Relaxed point defects in Na2ScIO6 (R-3)

Each is one defect in a periodic cell, named by the atoms that it adds and removes. Nearby atoms may have rearranged, and its site needn't be the most stable one. Unless it was free, the lattice is the bulk crystal's, which may come from another functional.

Ca in place of one Na atom (CaI6Na11O36Sc6, charge -1), loosely relaxed in r2SCAN:
60
Lattice="5.4802 -6.328 -4.4786 -2.7401 7.91 -4.4786 5.4802 6.328 4.4786" pbc="T T T"
O 4.444 -1.149 -5.672
O 4.259 4.354 -5.692
O 5.102 1.448 -5.57
O 1.681 3.661 -5.641
O 2.345 6.196 -5.592
Na 5.45 6.316 -5.565
Ca 2.754 1.579 -5.471
Na 0.044 6.296 -5.526
Sc 2.764 -1.604 -4.453
Sc 5.509 3.204 -4.443
O 3.211 0.069 -3.527
O 1.177 1.972 -3.511
O 3.838 2.766 -3.484
Na 8.261 4.769 -3.455
Na 2.702 4.755 -3.359
O 0.378 4.923 -3.375
O 4.059 6.659 -3.381
O 5.887 -4.629 -3.285
O 4.007 -2.788 -3.285
O 6.543 -2.011 -3.264
Na 5.479 0.055 -3.329
O 6.744 1.983 -3.271
O 5.964 4.86 -3.258
O 1.032 7.452 -3.307
O 6.618 7.435 -3.201
O 3.193 9.578 -3.239
O -1.574 6.771 -3.133
I 5.495 -3.14 -2.227
I 2.759 1.586 -2.235
I 8.233 1.585 -2.216
I 0.006 6.333 -2.222
I 5.468 6.335 -2.229
I 2.737 11.079 -2.229
O 4.433 1.177 -1.17
O 9.729 1.209 -1.167
O 4.395 5.256 -1.172
O 1.505 5.97 -1.193
O 5.001 7.841 -1.231
O 1.661 9.993 -1.172
O 2.265 12.539 -1.159
O 1.615 0.319 -1.077
O 7.212 0.469 -1.127
O 7.822 3.029 -1.121
O 2.277 3.197 -1.088
Na 5.498 3.202 -1.115
O 6.913 5.967 -1.088
O 4.181 10.751 -1.112
Na 0.009 3.145 -1.036
Na 2.705 7.938 -1.023
Sc 0.019 -0.012 -0.03
Sc 5.494 0.036 0.014
Sc 2.734 4.754 0.004
Sc 5.434 9.488 0.011
Na 2.73 1.609 0.969
Na 8.243 1.566 1.028
O 4.025 3.537 1.143
Na 5.505 6.322 1.124
O 6.56 4.251 1.19
O 3.157 6.469 1.165
O 3.789 9.033 1.187

Ca in place of one Na atom (CaI6Na11O36Sc6, atomic moments summing to 0.9 μB), loosely relaxed in r2SCAN:
60
Lattice="5.4802 -6.328 -4.4786 -2.7401 7.91 -4.4786 5.4802 6.328 4.4786" pbc="T T T"
O 3.147 3.212 -7.701
I 2.743 4.751 -6.711
O 4.364 -1.103 -5.57
Ca 2.769 1.567 -5.632
O 5.078 1.567 -5.589
O 1.678 3.652 -5.619
O 4.209 4.385 -5.619
Na 5.473 6.33 -5.592
Na 0.011 6.316 -5.513
Sc 5.512 3.193 -4.458
Na 5.495 -0.006 -3.431
O 3.156 0.141 -3.381
O 1.282 1.934 -3.387
O 3.773 2.69 -3.379
O 0.39 4.792 -3.352
Na 2.72 4.775 -3.386
Na 8.248 4.753 -3.404
O 1.096 7.462 -3.399
O 3.991 -2.825 -3.29
O 6.548 -2.121 -3.346
O 6.748 1.969 -3.304
O 5.92 4.894 -3.323
O 4.019 6.734 -3.326
O -1.623 6.79 -3.239
O 6.595 7.465 -3.222
I 2.746 1.588 -2.268
I 8.22 1.576 -2.232
I 0.02 6.329 -2.238
I 5.47 6.33 -2.236
O 5.074 -1.674 -1.198
O 1.679 0.49 -1.199
O 7.159 0.494 -1.159
O 4.246 1.215 -1.236
O 9.704 1.214 -1.161
O 7.808 3.043 -1.156
O 2.323 3.051 -1.202
O 4.42 5.213 -1.182
O 1.573 5.932 -1.152
O 1.669 9.997 -1.169
O 4.206 10.692 -1.163
O 2.322 12.557 -1.178
Na -0.008 3.196 -1.076
O 6.953 5.938 -1.14
O 5.069 7.785 -1.141
Na 2.733 7.924 -1.056
Na 5.497 3.157 -1.012
Sc 5.47 0.014 -0.008
Sc 8.236 4.702 0.013
Sc 2.748 4.751 -0.013
Sc 5.445 9.501 0.011
Na 8.199 1.568 1.034
Na 2.743 1.585 1.072
Na 5.479 6.317 1.058
O 5.887 1.706 1.152
O 4.001 3.549 1.164
O 6.553 4.255 1.177
O 3.152 6.419 1.193
O 3.806 8.99 1.172
I 5.477 3.168 2.235
Sc 5.483 6.322 4.438

F in place of one O atom (FI6Na12O35Sc6, charge -1), loosely relaxed in r2SCAN:
60
Lattice="5.4802 -6.328 -4.4786 -2.7401 7.91 -4.4786 5.4802 6.328 4.4786" pbc="T T T"
F 1.331 3.066 -5.758
O 4.385 -1.125 -5.747
O 4.504 4.37 -5.749
O 5.12 1.413 -5.624
Na 0.046 6.324 -5.599
Na 2.804 1.477 -5.528
Na 5.518 6.38 -5.464
Sc 5.483 3.2 -4.504
O 5.951 -4.638 -3.479
O 3.977 -2.703 -3.414
O 6.563 -2.041 -3.372
Na 5.434 -0.014 -3.368
O 3.125 0.167 -3.394
O 3.734 2.707 -3.393
Na 8.214 4.781 -3.407
O 0.421 4.878 -3.432
O 4.006 6.677 -3.363
O 6.707 1.919 -3.304
O 1.185 1.989 -3.252
O 5.91 4.829 -3.268
O -1.464 6.735 -3.334
O 1.094 7.438 -3.288
O 6.535 7.403 -3.296
Na 2.733 4.772 -3.16
I 5.553 -3.112 -2.255
I 2.722 1.599 -2.267
I 0.009 6.307 -2.279
I 8.186 1.574 -2.235
I 5.444 6.316 -2.233
I 2.763 11.077 -2.227
O 5.109 -1.452 -1.253
O 1.693 0.447 -1.226
O 9.689 1.2 -1.198
O 4.22 1.253 -1.214
O 2.332 3.058 -1.173
O 7.779 3.068 -1.201
O 4.349 5.172 -1.23
O 1.49 5.851 -1.238
O 4.266 10.697 -1.186
O 2.354 12.541 -1.154
O 7.168 0.509 -1.125
Na 5.483 3.176 -1.055
O 6.888 5.961 -1.119
O 4.891 7.7 -1.117
Na 2.622 7.864 -1.087
O 1.747 9.969 -1.128
Na -0.003 3.152 -0.962
Sc 0.024 0.046 0.004
Sc 5.472 0.019 -0.016
Sc 2.765 4.734 0.019
Sc 8.22 4.724 -0.006
Sc 5.36 9.411 0.046
Na 2.756 1.598 1.109
Na 8.259 1.609 1.106
Na 5.484 6.316 1.101
O 5.898 1.715 1.162
O 4.018 3.553 1.176
O 6.552 4.266 1.167
O 3.13 6.427 1.168
O 3.736 9.001 1.158
